Relaxed crystal structures

Y2Rh2Si (C2/c), relaxed in r2SCAN:
{"group": "C2/c", "cell": {"a": 9.87, "b": 5.412, "c": 7.47, "beta": 102.77}, "sites": [["Y", "8f", 0.1489, 0.1375, 0.1491], ["Rh", "8f", 0.1268, 0.3698, 0.5046], ["Si", "4e", 0, 0.6259, 0.25]]}

Y2RuRh (Fm-3m), relaxed in r2SCAN:
{"group": "Fm-3m", "cell": {"a": 6.803}, "sites": [["Y", "8c", 0.25, 0.25, 0.25], ["Ru", "4a", 0, 0, 0], ["Rh", "4b", 0.5, 0.5, 0.5]]}

Y2CoRu (Fm-3m), relaxed in r2SCAN:
{"group": "Fm-3m", "cell": {"a": 6.804}, "sites": [["Y", "8c", 0.25, 0.25, 0.25], ["Ru", "4a", 0, 0, 0], ["Co", "4b", 0.5, 0.5, 0.5]]}

Y2OsRh (Fm-3m), relaxed in r2SCAN:
{"group": "Fm-3m", "cell": {"a": 6.813}, "sites": [["Y", "8c", 0.25, 0.25, 0.25], ["Os", "4a", 0, 0, 0], ["Rh", "4b", 0.5, 0.5, 0.5]]}

Y2RuCu (Fm-3m), relaxed in r2SCAN:
{"group": "Fm-3m", "cell": {"a": 6.846}, "sites": [["Y", "8c", 0.25, 0.25, 0.25], ["Ru", "4a", 0, 0, 0], ["Cu", "4b", 0.5, 0.5, 0.5]]}

YScRu2 (Fm-3m), relaxed in r2SCAN:
{"group": "Fm-3m", "cell": {"a": 6.584}, "sites": [["Ru", "8c", 0.25, 0.25, 0.25], ["Y", "4a", 0, 0, 0], ["Sc", "4b", 0.5, 0.5, 0.5]]}

Y2RuIr (Fm-3m), relaxed in r2SCAN:
{"group": "Fm-3m", "cell": {"a": 6.803}, "sites": [["Y", "8c", 0.25, 0.25, 0.25], ["Ru", "4a", 0, 0, 0], ["Ir", "4b", 0.5, 0.5, 0.5]]}

YTiSi (P4/nmm), relaxed in r2SCAN:
{"group": "P4/nmm", "origin": 2, "cell": {"a": 4.02, "c": 7.682}, "sites": [["Y", "2c", 0.25, 0.25, 0.6515], ["Ti", "2a", 0.75, 0.25, 0], ["Si", "2c", 0.25, 0.25, 0.235]]}

YTiSiH (P4/nmm), relaxed in r2SCAN:
{"group": "P4/nmm", "origin": 2, "cell": {"a": 3.964, "c": 8.049}, "sites": [["Y", "2c", 0.25, 0.25, 0.6433], ["Ti", "2a", 0.75, 0.25, 0], ["Si", "2c", 0.25, 0.25, 0.2115], ["H", "2b", 0.75, 0.25, 0.5]]}

Y2RuIr (P4/mmm), relaxed in r2SCAN:
{"group": "P4/mmm", "cell": {"a": 3.407, "c": 6.788}, "sites": [["Y", "2g", 0, 0, 0.2477], ["Ru", "1c", 0.5, 0.5, 0], ["Ir", "1d", 0.5, 0.5, 0.5]]}

Y2RuIr (Pmma), relaxed in r2SCAN:
{"group": "Pmma", "cell": {"a": 4.178, "b": 4.124, "c": 10.39}, "sites": [["Y", "2e", 0.25, 0, 0.1433], ["Ru", "2e", 0.25, 0, 0.4495], ["Y", "2f", 0.25, 0.5, 0.6491], ["Ir", "2f", 0.25, 0.5, 0.9242]]}
